Relaxed point defects in KNi2AlO6 (R-3)

Each is one defect in a periodic cell, named by the atoms that it adds and removes. Nearby atoms may have rearranged, and its site needn't be the most stable one. Unless it was free, the lattice is the bulk crystal's, which may come from another functional.

Co in place of one Ni atom (Al6CoK6Ni11O36, charge -1), loosely relaxed in r2SCAN:
60
Lattice="4.8178 -8.3446 0 -2.4089 -6.9538 6.4416 -7.2266 -1.3908 -6.4416" pbc="T T T"
K -2.411 -9.727 -6.415
K -4.818 -5.551 -6.437
O -4.022 -9.722 -4.205
O -1.591 -8.345 -4.204
O -4.027 -6.941 -4.2
O -6.402 -5.562 -4.199
O -4.008 -4.188 -4.191
O -6.434 -2.794 -4.206
Al -4.802 -11.116 -3.227
Co -2.409 -9.736 -3.213
Ni -4.816 -8.348 -3.243
Ni -0.005 -8.346 -3.244
Al -7.223 -6.95 -3.225
Al -2.41 -6.971 -3.226
Ni -4.817 -5.564 -3.208
Ni -7.228 -4.169 -3.244
Ni -2.409 -4.173 -3.241
Al -4.835 -2.774 -3.227
O -3.202 -11.153 -2.252
O -5.63 -9.725 -2.251
O -0.786 -9.713 -2.253
O 1.601 -8.355 -2.255
O -3.241 -8.343 -2.251
O -5.61 -6.955 -2.253
O -0.789 -6.954 -2.25
O -8.039 -5.555 -2.256
O -3.208 -5.542 -2.258
O -5.629 -4.182 -2.254
O -3.194 -2.789 -2.261
O -0.819 -4.178 -2.249
K -2.423 -12.521 -0.014
K 0.008 -8.36 -0.013
K -4.808 -8.345 -0.017
K -2.418 -4.172 -0.006
O -1.617 -13.886 2.248
O 0.813 -12.506 2.248
O -1.607 -11.14 2.25
O 3.201 -11.147 2.24
O -4.028 -9.727 2.247
O -6.401 -8.339 2.242
O -1.595 -8.335 2.249
O -4.013 -6.969 2.247
O 0.787 -6.974 2.247
O -1.625 -5.555 2.248
O -3.998 -12.503 2.253
O 0.781 -9.731 2.255
Al -0.005 -13.908 3.219
Ni -2.411 -12.516 3.237
Ni 2.408 -12.515 3.233
Ni -0.002 -11.127 3.203
Al -2.411 -9.735 3.22
Ni -4.819 -8.344 3.232
Ni -0.001 -8.344 3.236
Ni -2.41 -6.953 3.202
O 1.621 -13.916 4.187
O -0.805 -12.499 4.192
O 1.587 -11.136 4.183
O -0.79 -9.746 4.19
O -3.211 -8.325 4.188
O -0.821 -6.964 4.188

Co in place of one Ni atom (Al6CoK6Ni11O36, charge +1, atomic moments summing to 1.9 μB), loosely relaxed in r2SCAN:
60
Lattice="4.8178 -8.3446 0 -2.4089 -6.9538 6.4416 -7.2266 -1.3908 -6.4416" pbc="T T T"
O -3.991 -9.722 -4.177
O -1.61 -8.381 -4.191
O -4.028 -6.948 -4.186
O -6.41 -5.543 -4.186
O -4.011 -4.198 -4.192
O -6.447 -2.75 -4.177
Co -2.421 -9.724 -3.187
Ni -4.83 -8.336 -3.243
Ni 0.003 -8.332 -3.237
Al -2.404 -6.933 -3.227
Ni -4.814 -5.562 -3.205
Ni -7.234 -4.175 -3.243
Ni -2.405 -4.175 -3.242
Al -4.801 -2.796 -3.225
O -5.615 -9.717 -2.266
O -0.816 -9.722 -2.275
O -3.232 -8.361 -2.258
O 1.582 -8.354 -2.259
O -5.608 -6.965 -2.262
O -0.789 -6.959 -2.26
O -8.029 -5.536 -2.259
O -3.216 -5.544 -2.255
O -5.642 -4.184 -2.265
O -0.819 -4.185 -2.263
O -3.19 -2.794 -2.255
O -3.19 -11.118 -2.247
K -2.399 -12.529 0.004
K -4.841 -8.331 0.01
K 0.008 -8.332 0
K -2.404 -4.177 -0.002
O -3.995 -12.504 2.241
O 0.821 -12.504 2.249
O 0.785 -9.728 2.243
O -1.586 -8.331 2.247
O 0.81 -6.967 2.249
O -1.626 -5.554 2.249
O -1.625 -13.905 2.251
O -1.603 -11.149 2.252
O 3.212 -11.146 2.255
O -4.038 -9.727 2.251
O -6.416 -8.33 2.262
O -4.016 -6.975 2.252
Al 0.006 -13.906 3.217
Ni -2.409 -12.513 3.232
Ni 2.405 -12.521 3.235
Ni 0.002 -11.128 3.198
Al 2.393 -9.752 3.217
Al -2.409 -9.734 3.213
Ni -4.817 -8.346 3.237
Ni 0 -8.346 3.227
Ni -2.409 -6.954 3.197
Al -0.01 -5.564 3.216
O 1.626 -13.917 4.185
O -0.807 -12.497 4.178
O 1.588 -11.143 4.189
O -0.782 -9.741 4.175
O -3.215 -8.325 4.179
O -0.818 -6.968 4.18
K -0.006 -11.131 6.43
K -2.411 -6.966 6.407

Co in place of one Ni atom (Al6CoK6Ni11O36, charge +3, atomic moments summing to 3.7 μB), loosely relaxed in r2SCAN:
60
Lattice="4.8178 -8.3446 0 -2.4089 -6.9538 6.4416 -7.2266 -1.3908 -6.4416" pbc="T T T"
O -3.975 -9.717 -4.179
O -1.612 -8.386 -4.168
O -4.036 -6.954 -4.177
O -6.409 -5.545 -4.188
O -4.01 -4.198 -4.181
O -6.459 -2.765 -4.17
Co -2.416 -9.743 -3.181
Ni -4.832 -8.342 -3.242
Ni 0.008 -8.338 -3.239
Al -2.405 -6.934 -3.23
Ni -4.817 -5.56 -3.209
Ni -7.229 -4.188 -3.242
Ni -2.405 -4.17 -3.244
Al -4.805 -2.79 -3.227
O -3.178 -11.127 -2.259
O -5.624 -9.713 -2.278
O -0.826 -9.71 -2.269
O -3.231 -8.367 -2.275
O 1.578 -8.354 -2.258
O -5.601 -6.962 -2.269
O -0.782 -6.958 -2.27
O -8.033 -5.539 -2.269
O -3.215 -5.536 -2.272
O -5.643 -4.182 -2.268
O -0.821 -4.186 -2.271
O -3.188 -2.785 -2.261
K -2.4 -12.538 0.001
K -4.846 -8.333 -0.001
K 0.006 -8.323 -0.001
K -2.398 -4.177 -0.006
K 2.4 -4.172 -0.005
O -3.992 -12.499 2.246
O 0.783 -9.726 2.247
O -1.585 -8.328 2.248
O -1.63 -13.913 2.255
O 0.82 -12.498 2.256
O -1.598 -11.152 2.265
O 3.211 -11.149 2.275
O -4.039 -9.728 2.258
O -6.41 -8.33 2.265
O -4.013 -6.98 2.279
O 0.81 -6.976 2.258
O -1.63 -5.555 2.258
Al -0.003 -13.906 3.218
Ni -2.412 -12.515 3.225
Ni 2.396 -12.521 3.24
Ni 0.008 -11.114 3.2
Al -2.406 -9.733 3.211
Al 2.392 -9.746 3.22
Ni -4.819 -8.346 3.241
Ni -0.006 -8.347 3.227
Ni -2.399 -6.954 3.196
Al -0.004 -5.562 3.216
O 1.625 -13.918 4.175
O -0.809 -12.484 4.156
O 1.585 -11.143 4.192
O -0.782 -9.736 4.173
O -3.213 -8.32 4.163
O -0.82 -6.969 4.176
K -2.398 -6.963 6.413

Co in place of one Ni atom (Al14CoK14Ni27O84, atomic moments summing to 1 μB), relaxed in r2SCAN:
140
Lattice="9.6355 8.3446 0 -2.4089 12.5169 0 2.4089 6.9538 12.8832" pbc="T T T"
K 2.408 4.173 0.002
K 0.001 8.346 0.002
K 4.819 8.344 0.002
K 2.408 12.517 0.003
K 7.226 12.516 0.002
K 4.819 16.689 0.002
O 0.819 4.186 2.254
O 3.214 5.545 2.253
O 0.786 6.962 2.252
O 5.601 6.961 2.254
O 3.227 8.355 2.253
O 8.043 8.355 2.261
O 0.806 9.716 2.255
O 5.62 9.718 2.253
O 3.194 11.134 2.254
O 8.012 11.134 2.255
O 0.819 12.528 2.256
O 5.637 12.528 2.254
O -1.604 13.891 2.26
O 3.214 13.889 2.254
O 8.033 13.888 2.254
O 0.788 15.307 2.254
O 5.604 15.307 2.254
O 3.228 16.701 2.254
O 8.046 16.698 2.253
O 5.624 18.062 2.255
O 8.013 19.477 2.261
Ni 2.41 4.174 3.237
Ni 0.002 5.565 3.205
Ni 4.817 5.563 3.205
Al 2.409 6.954 3.221
Ni 0.001 8.344 3.237
Ni 4.816 8.345 3.237
Ni 2.41 9.734 3.205
Ni 7.223 9.737 3.206
Al 0.002 11.125 3.222
Al 4.817 11.127 3.222
Al 9.636 11.13 3.221
Ni 2.41 12.518 3.239
Ni 7.227 12.518 3.239
Ni 0.002 13.909 3.207
Ni 4.819 13.908 3.205
Al 2.411 15.3 3.221
Al 7.227 15.297 3.222
Ni 4.818 16.69 3.239
Ni 7.227 18.075 3.208
Al 4.815 19.47 3.221
Co 7.228 20.862 3.251
O 1.592 5.553 4.189
O 4.032 6.946 4.189
O 1.605 8.363 4.189
O 6.42 8.363 4.189
O 4 9.724 4.189
O 8.815 9.73 4.189
O 1.626 11.117 4.189
O 6.439 11.12 4.19
O -0.797 12.536 4.192
O 4.013 12.537 4.189
O 8.832 12.539 4.189
O 1.594 13.899 4.19
O 6.408 13.896 4.189
O -0.785 15.292 4.189
O 4.034 15.291 4.189
O 8.851 15.291 4.19
O 1.605 16.708 4.189
O 6.422 16.704 4.19
O 3.997 18.068 4.189
O 8.819 18.068 4.189
O 6.437 19.457 4.19
K 2.411 9.735 6.441
K 7.221 9.741 6.442
K 0.009 13.91 6.442
K 4.818 13.908 6.441
K 9.635 13.909 6.441
K 2.408 18.079 6.44
K 7.223 18.073 6.441
O 3.194 8.353 8.695
O 0.818 9.747 8.695
O 5.636 9.746 8.696
O 3.214 11.108 8.695
O 8.031 11.107 8.695
O 0.785 12.525 8.695
O 5.602 12.524 8.696
O 10.42 12.524 8.695
O 3.227 13.919 8.696
O 8.045 13.918 8.695
O 0.805 15.28 8.696
O 5.623 15.279 8.696
O 10.44 15.28 8.695
O 3.194 16.697 8.696
O 8.012 16.697 8.695
O 0.819 18.091 8.695
O 5.637 18.091 8.696
O 3.215 19.452 8.696
O 8.031 19.452 8.695
O 5.603 20.869 8.695
O 8.044 22.263 8.694
Ni 2.409 6.953 9.645
Ni 4.818 11.125 9.647
Ni 2.408 15.298 9.647
Ni 7.227 15.298 9.647
Ni 4.819 19.47 9.647
Ni 9.635 19.471 9.646
Ni 7.226 23.642 9.646
Al 4.818 8.344 9.663
Ni 2.409 9.736 9.679
Al 2.409 12.517 9.663
Al 7.226 12.517 9.663
Ni 4.817 13.908 9.68
Ni 9.635 13.908 9.678
Al 0 16.689 9.662
Al 4.818 16.689 9.663
Al 9.636 16.689 9.662
Ni 2.409 18.08 9.679
Ni 7.228 18.08 9.679
Al 7.227 20.861 9.663
Ni 4.818 22.252 9.679
Ni 9.634 22.253 9.679
O 1.624 8.337 10.63
O 4.013 9.753 10.63
O 1.59 11.116 10.63
O 6.408 11.115 10.63
O 4.032 12.509 10.63
O 8.85 12.509 10.63
O 1.603 13.927 10.63
O 6.422 13.926 10.63
O 11.239 13.927 10.63
O 3.999 15.288 10.63
O 8.818 15.287 10.63
O 1.623 16.682 10.63
O 6.442 16.681 10.63
O 4.013 18.099 10.63
O 8.831 18.099 10.63
O 1.59 19.459 10.63
O 6.409 19.46 10.63
O 4.033 20.853 10.63
O 8.85 20.854 10.63
O 6.422 22.271 10.63
O 8.816 23.632 10.63
K 2.408 6.953 12.88
